Relaxed surfaces of MnNi6O8 (Fm-3m)

Miller indices refer to the conventional cell with roughly a = 8.3 Å. A slab's termination, or an adsorbate's site, needn't be the most stable one. Unless it was free, the lattice is the bulk crystal's, which may come from another functional.

A (100) slab (2 Mn, 12 Ni and 16 O atoms, net moment 6 μB), relaxed in r2SCAN+U with the first 8 atoms held:
30
Lattice="5.8844 0 0 0 5.9007 0 0 0 20.7082" pbc="T T F"
Mn 5.882 0.001 5.941
O 1.316 1.322 5.869
O 4.559 1.325 5.867
Ni 5.878 2.952 5.862
O 1.318 4.577 5.873
O 4.561 4.576 5.864
Ni 2.939 5.898 5.862
O 0.008 0 7.76
O 2.949 0 7.928
Ni 1.492 1.486 7.913
Ni 4.413 1.484 7.915
O 0.013 2.95 7.922
Ni 1.492 4.415 7.915
Ni 4.413 4.416 7.915
O 2.952 2.95 8.123
Ni 2.957 0 10.007
O 1.614 1.602 10
O 4.302 1.602 10.004
Ni 0.017 2.95 10.007
Mn 2.96 2.95 10.033
O 1.614 4.298 10.001
O 4.303 4.299 10.003
Ni 1.44 1.418 12.036
Ni 4.5 1.419 12.035
O 2.967 2.95 11.957
Ni 1.44 4.482 12.036
Ni 4.5 4.482 12.035
O 2.972 0 12.051
O 0.023 2.95 12.057
O 0.03 0 12.331

A (100) slab with OH added as an adsorbate (1 H, 2 Mn, 12 Ni and 17 O atoms, net moment 5 μB), relaxed in r2SCAN+U with the first 8 atoms held:
32
Lattice="5.8844 0 0 0 5.9007 0 0 0 20.7082" pbc="T T F"
O 0.029 0 5.862
O 2.971 0.001 6.143
O 0.022 2.949 6.137
Ni 1.442 1.421 6.153
Ni 4.498 1.418 6.162
Ni 1.437 4.483 6.16
Ni 4.492 4.476 6.155
O 2.967 2.952 6.252
Ni 2.953 0.001 8.194
O 1.619 1.599 8.193
O 4.299 1.597 8.191
Ni 0.016 2.95 8.19
Mn 2.959 2.951 8.168
O 1.614 4.305 8.193
O 4.294 4.302 8.192
O 2.949 2.947 10.073
Ni 1.491 1.479 10.273
Ni 4.415 1.485 10.283
O 0.008 2.949 10.265
Ni 1.49 4.407 10.286
Ni 4.412 4.415 10.275
O 0.006 5.895 10.387
O 2.948 5.897 10.357
Mn 0 5.9 12.231
O 1.354 1.271 12.291
O 4.616 1.366 12.298
Ni 0.001 2.935 12.348
O 1.256 4.523 12.296
O 4.51 4.617 12.309
Ni 2.947 5.89 12.411
O 2.945 5.851 14.216
H 3.181 4.944 14.463

A (100) slab with OH added as an adsorbate (1 H, 2 Mn, 12 Ni and 17 O atoms, net moment 7 μB), relaxed in r2SCAN+U with the first 8 atoms held:
32
Lattice="5.8844 0 0 0 5.9007 0 0 0 20.7082" pbc="T T F"
O 0.029 0 5.862
O 2.971 0.001 6.143
O 0.022 2.949 6.137
Ni 1.442 1.421 6.153
Ni 4.498 1.418 6.162
Ni 1.437 4.483 6.16
Ni 4.492 4.476 6.155
O 2.967 2.952 6.252
Ni 2.956 0 8.199
O 1.618 1.601 8.194
O 4.301 1.599 8.192
Ni 0.014 2.951 8.19
Mn 2.959 2.95 8.166
O 1.612 4.302 8.19
O 4.294 4.3 8.194
O 2.947 2.949 10.075
Ni 1.49 1.481 10.273
Ni 4.398 1.479 10.28
O 0.002 2.948 10.267
Ni 1.494 4.415 10.267
Ni 4.401 4.417 10.29
O 2.944 5.898 10.326
O 5.883 5.898 10.384
Mn 0.008 5.899 12.216
O 1.281 1.349 12.298
O 4.544 1.31 12.314
Ni 0.002 2.946 12.329
O 4.605 4.547 12.34
O 1.338 4.579 12.284
Ni 2.948 0.009 12.541
O 2.848 5.848 14.34
H 3.467 5.178 14.665

A (100) slab with OH added as an adsorbate (1 H, 2 Mn, 12 Ni and 17 O atoms, net moment 5 μB), relaxed in r2SCAN+U with the first 8 atoms held:
32
Lattice="5.8844 0 0 0 5.9007 0 0 0 20.7082" pbc="T T F"
O 0.029 0 5.862
O 2.971 0.001 6.143
O 0.022 2.949 6.137
Ni 1.442 1.421 6.153
Ni 4.498 1.418 6.162
Ni 1.437 4.483 6.16
Ni 4.492 4.476 6.155
O 2.967 2.952 6.252
Ni 2.954 0.001 8.193
O 1.616 1.598 8.191
O 4.296 1.597 8.192
Ni 0.017 2.95 8.189
Mn 2.959 2.95 8.167
O 1.617 4.304 8.194
O 4.297 4.303 8.191
O 2.95 2.95 10.072
Ni 1.492 1.483 10.275
Ni 4.415 1.484 10.279
O 0.01 2.95 10.264
Ni 1.489 4.411 10.281
Ni 4.413 4.415 10.274
O 2.947 0 10.363
O 0.006 5.896 10.387
Mn 0.001 0.004 12.229
O 1.339 1.293 12.289
O 4.598 1.35 12.297
Ni 5.883 2.938 12.346
O 1.282 4.545 12.298
O 4.528 4.6 12.3
Ni 2.946 5.88 12.408
O 2.95 5.836 14.214
H 3.027 4.9 14.447

A (100) slab with O added as an adsorbate (2 Mn, 12 Ni and 17 O atoms, net moment 6 μB), relaxed in r2SCAN+U with the first 8 atoms held:
31
Lattice="5.8844 0 0 0 5.9007 0 0 0 20.7082" pbc="T T F"
O 0.029 0 5.862
O 2.971 0.001 6.143
O 0.022 2.949 6.137
Ni 1.442 1.421 6.153
Ni 4.498 1.418 6.162
Ni 1.437 4.483 6.16
Ni 4.492 4.476 6.155
O 2.967 2.952 6.252
Ni 2.962 0.006 8.193
O 1.617 1.606 8.192
O 4.302 1.603 8.207
Ni 0.01 2.944 8.192
Mn 2.96 2.95 8.172
O 1.608 4.304 8.177
O 4.297 4.298 8.189
O 2.929 2.97 10.085
Ni 1.451 4.446 10.183
Ni 1.472 1.478 10.291
Ni 4.423 1.473 10.299
O 0.023 2.972 10.299
Ni 4.417 4.434 10.29
O 2.925 5.887 10.299
O 0.02 5.882 10.415
O 1.333 1.34 12.3
O 4.554 4.562 12.306
Mn 0.002 0.004 12.351
Ni 2.978 0.047 12.397
O 4.563 1.328 12.356
Ni 5.836 2.92 12.392
O 1.371 4.536 12.662
O 0.792 5.117 13.869

A (100) slab with O added as an adsorbate (2 Mn, 12 Ni and 17 O atoms, net moment 4 μB), relaxed in r2SCAN+U with the first 8 atoms held:
31
Lattice="5.8844 0 0 0 5.9007 0 0 0 20.7082" pbc="T T F"
O 0.029 0 5.862
O 2.971 0.001 6.143
O 0.022 2.949 6.137
Ni 1.442 1.421 6.153
Ni 4.498 1.418 6.162
Ni 1.437 4.483 6.16
Ni 4.492 4.476 6.155
O 2.967 2.952 6.252
Ni 2.955 0.001 8.195
O 1.621 1.6 8.194
O 4.303 1.597 8.191
Ni 0.019 2.95 8.19
Mn 2.961 2.95 8.167
O 1.615 4.303 8.195
O 4.297 4.301 8.189
O 2.955 2.948 10.073
Ni 1.496 1.483 10.277
Ni 4.42 1.486 10.281
O 0.014 2.95 10.273
Ni 1.496 4.406 10.288
Ni 4.422 4.415 10.266
O 2.953 5.895 10.349
O 0.015 5.898 10.389
Mn 0.007 5.899 12.231
O 1.337 1.302 12.293
O 4.589 1.342 12.304
O 1.295 4.549 12.306
O 4.545 4.594 12.286
Ni 0.004 2.944 12.359
Ni 2.961 5.896 12.407
O 3.066 0.01 14.176

A (100) slab with O added as an adsorbate (2 Mn, 12 Ni and 17 O atoms, net moment 8 μB), relaxed in r2SCAN+U with the first 8 atoms held:
31
Lattice="5.8844 0 0 0 5.9007 0 0 0 20.7082" pbc="T T F"
O 0.029 0 5.862
O 2.971 0.001 6.143
O 0.022 2.949 6.137
Ni 1.442 1.421 6.153
Ni 4.498 1.418 6.162
Ni 1.437 4.483 6.16
Ni 4.492 4.476 6.155
O 2.967 2.952 6.252
Ni 2.956 0 8.198
O 1.615 1.601 8.192
O 4.299 1.601 8.192
Ni 0.016 2.95 8.189
Mn 2.96 2.95 8.165
O 1.614 4.3 8.194
O 4.299 4.3 8.19
O 2.95 2.95 10.074
O 2.942 0 10.319
Ni 1.496 1.483 10.271
Ni 4.4 1.48 10.278
O 0.01 2.95 10.272
Ni 1.496 4.417 10.272
Ni 4.401 4.421 10.277
O 0.004 0 10.377
Mn 0.003 0 12.207
O 1.307 1.337 12.295
O 4.573 1.332 12.312
Ni 5.881 2.95 12.332
O 1.307 4.564 12.296
O 4.573 4.569 12.311
Ni 2.956 0 12.541
O 2.838 0 14.268

A (100) slab with O2H added as an adsorbate (1 H, 2 Mn, 12 Ni and 18 O atoms, net moment 5 μB), relaxed in r2SCAN+U with the first 8 atoms held:
33
Lattice="5.8844 0 0 0 5.9007 0 0 0 20.7082" pbc="T T F"
O 0.029 0 5.862
O 2.971 0.001 6.143
O 0.022 2.949 6.137
Ni 1.442 1.421 6.153
Ni 4.498 1.418 6.162
Ni 1.437 4.483 6.16
Ni 4.492 4.476 6.155
O 2.967 2.952 6.252
Ni 2.958 0.001 8.194
O 1.616 1.604 8.194
O 4.302 1.6 8.198
Ni 0.014 2.949 8.189
Mn 2.96 2.951 8.166
O 1.61 4.301 8.193
O 4.297 4.298 8.192
O 2.948 2.952 10.08
Ni 1.49 1.484 10.276
Ni 4.392 1.492 10.299
O 0.004 2.95 10.269
Ni 1.492 4.419 10.267
Ni 4.408 4.423 10.284
O 2.947 5.9 10.288
O 5.874 0.015 10.402
Mn 0.018 5.89 12.236
O 1.303 1.331 12.311
Ni 0.032 2.966 12.332
O 1.315 4.568 12.305
O 4.592 4.565 12.332
O 4.57 1.36 12.385
Ni 2.926 5.859 12.431
H 4.066 1.531 13.789
O 2.96 0.207 14.458
O 3.638 1.313 14.718

A (100) slab with O2H added as an adsorbate (1 H, 2 Mn, 12 Ni and 18 O atoms, net moment 7 μB), relaxed in r2SCAN+U with the first 8 atoms held:
33
Lattice="5.8844 0 0 0 5.9007 0 0 0 20.7082" pbc="T T F"
O 0.029 0 5.862
O 2.971 0.001 6.143
O 0.022 2.949 6.137
Ni 1.442 1.421 6.153
Ni 4.498 1.418 6.162
Ni 1.437 4.483 6.16
Ni 4.492 4.476 6.155
O 2.967 2.952 6.252
Ni 2.956 0 8.197
O 1.618 1.603 8.195
O 4.302 1.6 8.193
Ni 0.017 2.95 8.189
Mn 2.959 2.951 8.167
O 1.612 4.301 8.194
O 4.297 4.299 8.191
O 2.951 2.95 10.077
O 2.944 0 10.307
Ni 1.496 1.483 10.276
Ni 4.404 1.481 10.28
O 0.014 2.95 10.268
Ni 1.498 4.415 10.282
Ni 4.408 4.419 10.274
O 0.009 5.898 10.381
Mn 0 5.899 12.212
O 1.299 1.334 12.316
O 4.568 1.329 12.316
Ni 5.876 2.947 12.327
O 1.308 4.568 12.323
O 4.575 4.563 12.318
Ni 2.954 5.888 12.468
O 2.835 0.038 14.398
O 4.028 0.205 15.028
H 3.758 0.29 15.955

A (100) slab with O2H added as an adsorbate (1 H, 2 Mn, 12 Ni and 18 O atoms, net moment 5 μB), relaxed in r2SCAN+U with the first 8 atoms held:
33
Lattice="5.8844 0 0 0 5.9007 0 0 0 20.7082" pbc="T T F"
O 0.029 0 5.862
O 2.971 0.001 6.143
O 0.022 2.949 6.137
Ni 1.442 1.421 6.153
Ni 4.498 1.418 6.162
Ni 1.437 4.483 6.16
Ni 4.492 4.476 6.155
O 2.967 2.952 6.252
Ni 2.953 0.001 8.193
O 1.615 1.602 8.199
O 4.301 1.602 8.191
Ni 0.018 2.949 8.189
Mn 2.959 2.951 8.166
O 1.613 4.299 8.195
O 4.3 4.299 8.189
O 2.954 2.954 10.079
O 2.946 0 10.286
Ni 1.504 1.494 10.292
Ni 4.409 1.483 10.275
O 0.017 2.952 10.268
Ni 1.496 4.419 10.285
Ni 4.413 4.424 10.264
O 0.026 0.018 10.399
Mn 5.867 5.896 12.232
O 4.563 1.334 12.307
Ni 5.838 2.968 12.33
O 1.294 4.573 12.324
O 4.57 4.57 12.31
O 1.301 1.369 12.384
Ni 2.956 5.864 12.427
H 1.887 1.619 13.752
O 2.957 0.28 14.447
O 2.361 1.439 14.665

A (100) slab with OH added as an adsorbate (1 H, 2 Mn, 12 Ni and 17 O atoms, net moment 5 μB), relaxed in r2SCAN+U with the first 8 atoms held:
32
Lattice="5.8844 0 0 0 5.9007 0 0 0 20.7082" pbc="T T F"
O 0.029 0 5.862
O 2.971 0.001 6.143
O 0.022 2.949 6.137
Ni 1.442 1.421 6.153
Ni 4.498 1.418 6.162
Ni 1.437 4.483 6.16
Ni 4.492 4.476 6.155
O 2.967 2.952 6.252
Ni 2.936 0.005 8.19
O 1.61 1.616 8.183
O 4.306 1.599 8.244
Ni 0.015 2.967 8.19
Mn 2.954 2.955 8.173
O 1.61 4.301 8.2
O 4.286 4.304 8.178
O 2.987 2.912 10.081
O 2.886 0.017 10.242
Ni 4.399 1.502 10.246
O 0.003 3.008 10.248
Ni 1.431 1.497 10.286
Ni 1.448 4.461 10.282
Ni 4.403 4.478 10.267
O 5.759 0.138 10.372
O 4.45 1.441 12.122
Ni 2.882 0.037 12.325
O 1.275 1.397 12.297
Ni 5.827 3.032 12.326
O 1.269 4.634 12.264
O 4.488 4.621 12.258
Mn 5.827 0.062 12.391
O 5.642 0.132 14.199
H 0.464 0.665 14.586

A (100) slab with OH added as an adsorbate (1 H, 2 Mn, 12 Ni and 17 O atoms, net moment 7 μB), relaxed in r2SCAN+U with the first 8 atoms held:
32
Lattice="5.8844 0 0 0 5.9007 0 0 0 20.7082" pbc="T T F"
O 0.029 0 5.862
O 2.971 0.001 6.143
O 0.022 2.949 6.137
Ni 1.442 1.421 6.153
Ni 4.498 1.418 6.162
Ni 1.437 4.483 6.16
Ni 4.492 4.476 6.155
O 2.967 2.952 6.252
O 1.626 1.596 8.182
O 4.304 1.6 8.193
Ni 0.023 2.931 8.188
Mn 2.966 2.944 8.175
O 4.308 4.288 8.175
Ni 2.974 5.898 8.188
O 1.613 4.299 8.252
O 2.932 2.974 10.076
O 0.042 2.906 10.25
Ni 1.502 4.408 10.245
O 2.992 5.878 10.244
Ni 1.507 1.434 10.288
Ni 4.463 1.438 10.272
Ni 4.474 4.405 10.267
O 0.113 5.797 10.379
O 1.437 4.475 12.122
O 1.391 1.285 12.299
O 4.619 1.272 12.266
Ni 0.021 2.886 12.331
O 4.609 4.498 12.262
Ni 3.024 5.853 12.326
Mn 0.064 5.839 12.377
O 0.155 5.648 14.192
H 0.734 0.424 14.56

A (100) slab with O added as an adsorbate (2 Mn, 12 Ni and 17 O atoms, net moment 4 μB), relaxed in r2SCAN+U with the first 8 atoms held:
31
Lattice="5.8844 0 0 0 5.9007 0 0 0 20.7082" pbc="T T F"
O 0.029 0 5.862
O 2.971 0.001 6.143
O 0.022 2.949 6.137
Ni 1.442 1.421 6.153
Ni 4.498 1.418 6.162
Ni 1.437 4.483 6.16
Ni 4.492 4.476 6.155
O 2.967 2.952 6.252
Ni 2.954 0 8.185
O 1.613 1.603 8.19
O 4.305 1.601 8.202
Mn 2.958 2.95 8.177
Ni 0.017 2.955 8.185
O 1.61 4.301 8.202
O 4.298 4.3 8.185
O 2.955 2.942 10.085
Ni 4.443 4.456 10.246
Ni 1.448 1.456 10.252
Ni 4.432 1.468 10.28
O 0.013 2.968 10.282
Ni 1.46 4.451 10.29
O 2.943 5.897 10.273
O 5.866 0.033 10.444
Ni 2.943 0.031 12.317
O 1.309 1.313 12.251
O 4.523 1.363 12.273
Ni 5.879 2.942 12.319
O 4.607 4.604 12.272
O 1.317 4.596 12.363
Mn 0.01 5.887 12.565
O 5.733 0.279 14.145

A (100) slab with O added as an adsorbate (2 Mn, 12 Ni and 17 O atoms, net moment 6 μB), relaxed in r2SCAN+U with the first 8 atoms held:
31
Lattice="5.8844 0 0 0 5.9007 0 0 0 20.7082" pbc="T T F"
O 0.029 0 5.862
O 2.971 0.001 6.143
O 0.022 2.949 6.137
Ni 1.442 1.421 6.153
Ni 4.498 1.418 6.162
Ni 1.437 4.483 6.16
Ni 4.492 4.476 6.155
O 2.967 2.952 6.252
O 1.628 1.595 8.179
O 4.304 1.601 8.194
Ni 0.023 2.93 8.187
Mn 2.966 2.945 8.176
O 4.309 4.286 8.174
Ni 2.976 5.897 8.188
O 1.613 4.299 8.257
O 2.924 2.981 10.078
O 0.035 2.893 10.247
Ni 1.504 4.405 10.248
O 3.008 5.881 10.242
Ni 1.503 1.42 10.274
Ni 4.468 1.431 10.273
Ni 4.483 4.404 10.266
O 0.134 5.769 10.367
O 1.45 4.466 12.119
O 1.399 1.278 12.272
O 4.628 1.264 12.261
Ni 0.039 2.875 12.326
O 4.62 4.494 12.261
Ni 3.027 5.851 12.325
Mn 0.077 5.84 12.42
O 0.121 5.686 14.123

A (100) slab with O added as an adsorbate (2 Mn, 12 Ni and 17 O atoms, net moment 4 μB), relaxed in r2SCAN+U with the first 8 atoms held:
31
Lattice="5.8844 0 0 0 5.9007 0 0 0 20.7082" pbc="T T F"
O 0.029 0 5.862
O 2.971 0.001 6.143
O 0.022 2.949 6.137
Ni 1.442 1.421 6.153
Ni 4.498 1.418 6.162
Ni 1.437 4.483 6.16
Ni 4.492 4.476 6.155
O 2.967 2.952 6.252
Ni 2.955 0 8.183
O 1.612 1.602 8.192
O 4.302 1.602 8.19
Ni 0.017 2.95 8.182
Mn 2.958 2.95 8.18
O 1.612 4.299 8.194
O 4.302 4.299 8.188
O 2.951 2.95 10.088
O 2.954 0 10.278
Ni 1.447 1.444 10.263
Ni 4.456 1.442 10.254
O 0.009 2.95 10.285
Ni 1.447 4.457 10.265
Ni 4.457 4.459 10.253
O 0.004 0 10.4
O 1.293 1.294 12.3
O 4.608 1.283 12.317
Ni 0.017 2.951 12.298
O 1.295 4.606 12.3
O 4.608 4.618 12.315
Ni 2.932 5.9 12.298
Mn 5.877 0 12.684
O 0.076 5.897 14.258

A (100) slab with O2H added as an adsorbate (1 H, 2 Mn, 12 Ni and 18 O atoms, net moment 3 μB), relaxed in r2SCAN+U with the first 8 atoms held:
33
Lattice="5.8844 0 0 0 5.9007 0 0 0 20.7082" pbc="T T F"
O 0.029 0 5.862
O 2.971 0.001 6.143
O 0.022 2.949 6.137
Ni 1.442 1.421 6.153
Ni 4.498 1.418 6.162
Ni 1.437 4.483 6.16
Ni 4.492 4.476 6.155
O 2.967 2.952 6.252
Ni 2.975 0.003 8.189
O 1.629 1.599 8.184
O 4.303 1.602 8.204
Ni 0.022 2.925 8.194
Mn 2.964 2.944 8.176
O 1.608 4.301 8.246
O 4.305 4.285 8.172
O 2.911 2.993 10.082
O 3.016 0.002 10.236
Ni 1.503 4.407 10.224
Ni 4.487 4.409 10.245
Ni 1.505 1.432 10.303
Ni 4.474 1.442 10.302
O 0.028 2.879 10.257
O 0.149 5.784 10.363
O 1.454 4.466 12.093
O 4.599 4.511 12.216
O 1.399 1.23 12.322
O 4.663 1.23 12.304
Ni 3.037 5.849 12.302
Ni 0.052 2.911 12.402
Mn 0.091 5.785 12.403
O 0.19 5.405 14.206
O 0.189 3.961 14.397
H 1.065 3.835 14.793

A (100) slab with O2H added as an adsorbate (1 H, 2 Mn, 12 Ni and 18 O atoms, net moment 1 μB), relaxed in r2SCAN+U with the first 8 atoms held:
33
Lattice="5.8844 0 0 0 5.9007 0 0 0 20.7082" pbc="T T F"
O 0.029 0 5.862
O 2.971 0.001 6.143
O 0.022 2.949 6.137
Ni 1.442 1.421 6.153
Ni 4.498 1.418 6.162
Ni 1.437 4.483 6.16
Ni 4.492 4.476 6.155
O 2.967 2.952 6.252
Ni 2.977 0.005 8.185
O 4.308 1.611 8.182
Ni 0.014 2.961 8.183
Mn 2.977 2.964 8.182
O 1.619 4.305 8.179
O 4.306 4.308 8.196
O 1.62 1.605 8.258
O 2.974 2.981 10.073
Ni 1.468 1.468 10.222
O 0.074 2.882 10.239
Ni 1.473 4.445 10.249
O 2.887 0.088 10.25
Ni 4.422 1.478 10.317
Ni 4.427 4.459 10.304
O 5.86 0.003 10.371
O 1.378 1.392 12.066
O 1.345 4.544 12.214
Mn 0.05 0.02 12.348
O 4.583 1.355 12.337
Ni 5.869 2.986 12.34
O 4.58 4.6 12.31
Ni 2.912 5.886 12.457
O 0.469 0.163 14.189
O 1.918 0.095 14.375
H 2.084 0.97 14.758

A (100) slab with O2H added as an adsorbate (1 H, 2 Mn, 12 Ni and 18 O atoms, net moment 5 μB), relaxed in r2SCAN+U with the first 8 atoms held:
33
Lattice="5.8844 0 0 0 5.9007 0 0 0 20.7082" pbc="T T F"
O 0.029 0 5.862
O 2.971 0.001 6.143
O 0.022 2.949 6.137
Ni 1.442 1.421 6.153
Ni 4.498 1.418 6.162
Ni 1.437 4.483 6.16
Ni 4.492 4.476 6.155
O 2.967 2.952 6.252
Ni 2.95 0.001 8.189
O 1.613 1.606 8.19
O 4.303 1.6 8.208
Ni 0.015 2.955 8.189
Mn 2.956 2.952 8.172
O 1.609 4.301 8.194
O 4.295 4.299 8.192
O 2.953 2.941 10.079
O 2.935 0.003 10.265
Ni 1.464 1.476 10.275
Ni 4.409 1.482 10.274
O 0.005 2.961 10.266
Ni 1.474 4.431 10.284
Ni 4.411 4.435 10.276
O 5.845 0.027 10.425
Ni 2.918 0.007 12.337
Mn 5.879 0.009 12.326
O 1.308 1.344 12.297
O 4.519 1.366 12.273
Ni 5.863 2.968 12.326
O 1.31 4.579 12.31
O 4.528 4.574 12.303
O 5.63 0.088 14.265
O 0.94 0.255 14.937
H 0.635 0.392 15.848

A (100) slab with O2H added as an adsorbate (1 H, 2 Mn, 12 Ni and 18 O atoms, net moment 3 μB), relaxed in r2SCAN+U with the first 8 atoms held:
33
Lattice="5.8844 0 0 0 5.9007 0 0 0 20.7082" pbc="T T F"
O 0.029 0 5.862
O 2.971 0.001 6.143
O 0.022 2.949 6.137
Ni 1.442 1.421 6.153
Ni 4.498 1.418 6.162
Ni 1.437 4.483 6.16
Ni 4.492 4.476 6.155
O 2.967 2.952 6.252
O 1.613 1.6 8.189
O 4.303 1.599 8.195
Ni 0.011 2.95 8.187
Mn 2.96 2.949 8.175
O 1.609 4.302 8.194
O 4.299 4.299 8.197
Ni 2.961 5.9 8.191
O 2.943 2.945 10.077
Ni 1.464 1.459 10.236
Ni 4.417 1.464 10.313
O 5.863 2.969 10.272
Ni 1.468 4.433 10.275
Ni 4.426 4.442 10.274
O 2.967 5.881 10.294
O 5.875 0.008 10.469
O 1.295 1.322 12.206
Ni 5.883 2.928 12.318
O 1.311 4.541 12.297
O 4.601 4.6 12.331
Ni 2.9 0.011 12.382
O 4.556 1.31 12.371
Mn 0.021 5.882 12.446
O 0.314 0.2 14.254
O 1.691 0.057 14.553
H 1.841 0.848 15.095

A (100) slab with O2H added as an adsorbate (1 H, 2 Mn, 12 Ni and 18 O atoms, net moment 7 μB), relaxed in r2SCAN+U with the first 8 atoms held:
33
Lattice="5.8844 0 0 0 5.9007 0 0 0 20.7082" pbc="T T F"
O 0.029 0 5.862
O 2.971 0.001 6.143
O 0.022 2.949 6.137
Ni 1.442 1.421 6.153
Ni 4.498 1.418 6.162
Ni 1.437 4.483 6.16
Ni 4.492 4.476 6.155
O 2.967 2.952 6.252
Ni 2.957 0.009 8.189
O 1.616 1.603 8.208
O 4.303 1.604 8.186
Ni 0.018 2.947 8.194
Mn 2.956 2.944 8.17
O 1.613 4.298 8.181
O 4.304 4.303 8.207
O 2.942 2.941 10.074
O 2.965 0.006 10.249
Ni 1.464 1.476 10.29
Ni 4.441 1.484 10.313
O 0.003 2.964 10.269
Ni 1.476 4.439 10.26
Ni 4.423 4.425 10.264
O 0.024 0.041 10.391
O 1.376 4.571 12.226
O 4.516 4.563 12.16
Ni 2.958 0.029 12.332
O 1.341 1.333 12.304
O 4.576 1.337 12.346
Ni 0.005 2.999 12.442
Mn 0.022 5.875 12.379
O 5.835 5.489 14.228
O 5.881 4.055 14.436
H 0.893 3.956 14.792

A (100) slab with O2H added as an adsorbate (1 H, 2 Mn, 12 Ni and 18 O atoms, net moment 5 μB), relaxed in r2SCAN+U with the first 8 atoms held:
33
Lattice="5.8844 0 0 0 5.9007 0 0 0 20.7082" pbc="T T F"
O 0.029 0 5.862
O 2.971 0.001 6.143
O 0.022 2.949 6.137
Ni 1.442 1.421 6.153
Ni 4.498 1.418 6.162
Ni 1.437 4.483 6.16
Ni 4.492 4.476 6.155
O 2.967 2.952 6.252
O 1.605 1.591 8.202
O 4.293 1.592 8.184
Ni 0.013 2.93 8.184
Mn 2.944 2.93 8.181
O 1.605 4.288 8.179
O 4.297 4.288 8.249
Ni 2.943 5.898 8.184
O 2.921 2.921 10.073
O 5.814 3.005 10.25
Ni 4.432 4.431 10.216
O 3.007 5.833 10.238
Ni 1.452 1.464 10.307
Ni 4.426 1.466 10.303
Ni 1.466 4.421 10.262
O 0.01 0.017 10.375
O 4.503 4.511 12.057
O 1.362 4.553 12.233
Ni 2.927 0.008 12.34
O 1.303 1.304 12.321
O 4.533 1.291 12.328
Mn 5.879 5.845 12.347
Ni 5.864 2.97 12.449
O 5.648 5.396 14.185
O 5.765 3.955 14.372
H 0.754 3.894 14.787

A (100) slab with O2H added as an adsorbate (1 H, 2 Mn, 12 Ni and 18 O atoms, net moment 7 μB), relaxed in r2SCAN+U with the first 8 atoms held:
33
Lattice="5.8844 0 0 0 5.9007 0 0 0 20.7082" pbc="T T F"
O 0.029 0 5.862
O 2.971 0.001 6.143
O 0.022 2.949 6.137
Ni 1.442 1.421 6.153
Ni 4.498 1.418 6.162
Ni 1.437 4.483 6.16
Ni 4.492 4.476 6.155
O 2.967 2.952 6.252
Ni 2.974 0.004 8.189
O 1.63 1.599 8.184
O 4.303 1.602 8.203
Ni 0.021 2.923 8.193
Mn 2.964 2.944 8.172
O 1.607 4.3 8.249
O 4.303 4.287 8.171
O 2.913 2.995 10.08
O 3.012 0.002 10.234
Ni 1.506 4.403 10.225
Ni 4.479 4.403 10.243
Ni 1.508 1.436 10.31
Ni 4.47 1.445 10.305
O 0.029 2.878 10.255
O 0.142 5.783 10.364
O 1.466 4.457 12.077
O 4.595 4.496 12.208
O 1.396 1.246 12.327
O 4.644 1.242 12.311
Ni 3.032 5.854 12.318
Ni 0.038 2.908 12.421
Mn 0.084 5.783 12.363
O 0.216 5.372 14.195
O 0.143 3.924 14.377
H 1.019 3.759 14.758

A (100) slab with O2H added as an adsorbate (1 H, 2 Mn, 12 Ni and 18 O atoms, net moment 7 μB), relaxed in r2SCAN+U with the first 8 atoms held:
33
Lattice="5.8844 0 0 0 5.9007 0 0 0 20.7082" pbc="T T F"
O 0.029 0 5.862
O 2.971 0.001 6.143
O 0.022 2.949 6.137
Ni 1.442 1.421 6.153
Ni 4.498 1.418 6.162
Ni 1.437 4.483 6.16
Ni 4.492 4.476 6.155
O 2.967 2.952 6.252
O 1.62 1.601 8.19
O 4.305 1.601 8.194
Ni 0.017 2.944 8.19
Mn 2.961 2.949 8.171
O 1.609 4.3 8.212
O 4.3 4.295 8.186
Ni 2.962 5.9 8.189
O 2.944 2.956 10.079
Ni 1.488 1.462 10.277
Ni 4.43 1.464 10.28
O 0.023 2.939 10.27
Ni 1.489 4.415 10.266
Ni 4.437 4.417 10.278
O 2.958 5.888 10.265
O 0.034 5.867 10.42
O 1.349 1.31 12.297
O 4.582 1.302 12.322
Ni 0.002 2.916 12.336
O 1.375 4.531 12.253
O 4.579 4.541 12.311
Mn 0.033 5.876 12.323
Ni 2.978 5.889 12.336
O 0.156 5.526 14.265
O 1.035 0.451 14.944
H 1.121 5.881 15.789

A (100) slab with O2H added as an adsorbate (1 H, 2 Mn, 12 Ni and 18 O atoms, net moment 5 μB), relaxed in r2SCAN+U with the first 8 atoms held:
33
Lattice="5.8844 0 0 0 5.9007 0 0 0 20.7082" pbc="T T F"
O 0.029 0 5.862
O 2.971 0.001 6.143
O 0.022 2.949 6.137
Ni 1.442 1.421 6.153
Ni 4.498 1.418 6.162
Ni 1.437 4.483 6.16
Ni 4.492 4.476 6.155
O 2.967 2.952 6.252
Ni 2.936 0.001 8.187
O 1.61 1.6 8.201
O 4.289 1.595 8.182
Ni 0.014 2.926 8.192
Mn 2.951 2.939 8.173
O 1.607 4.286 8.178
O 4.304 4.299 8.242
O 2.974 2.976 10.075
Ni 4.41 4.411 10.214
O 2.908 5.892 10.236
Ni 1.438 1.45 10.308
Ni 4.406 1.443 10.296
O 5.871 2.909 10.26
Ni 1.441 4.407 10.258
O 5.793 5.819 10.369
O 4.452 4.471 12.061
O 1.323 4.523 12.23
O 1.257 1.261 12.325
O 4.498 1.255 12.32
Ni 2.884 5.878 12.321
Ni 5.826 2.929 12.42
Mn 5.835 5.807 12.362
O 5.62 5.368 14.19
O 5.776 3.937 14.383
H 0.802 3.896 14.708

A (100) slab with O2H added as an adsorbate (1 H, 2 Mn, 12 Ni and 18 O atoms, net moment 7 μB), relaxed in r2SCAN+U with the first 8 atoms held:
33
Lattice="5.8844 0 0 0 5.9007 0 0 0 20.7082" pbc="T T F"
O 0.029 0 5.862
O 2.971 0.001 6.143
O 0.022 2.949 6.137
Ni 1.442 1.421 6.153
Ni 4.498 1.418 6.162
Ni 1.437 4.483 6.16
Ni 4.492 4.476 6.155
O 2.967 2.952 6.252
O 1.621 1.598 8.18
O 4.303 1.598 8.198
Ni 0.013 2.939 8.186
Mn 2.969 2.945 8.173
O 1.613 4.299 8.228
O 4.304 4.293 8.185
Ni 2.973 5.899 8.191
O 2.944 2.956 10.075
Ni 1.484 4.419 10.223
Ni 1.485 1.456 10.253
Ni 4.429 1.45 10.302
O 0.023 2.948 10.25
Ni 4.431 4.418 10.303
O 2.948 5.867 10.267
O 0.02 5.859 10.398
O 1.393 4.491 12.111
O 1.353 1.338 12.233
O 4.605 1.284 12.339
Ni 5.882 2.904 12.326
O 4.609 4.534 12.346
Mn 0.077 5.865 12.328
Ni 2.95 5.896 12.423
O 0.564 5.547 14.189
O 1.949 5.857 14.417
H 2.204 5.101 14.965
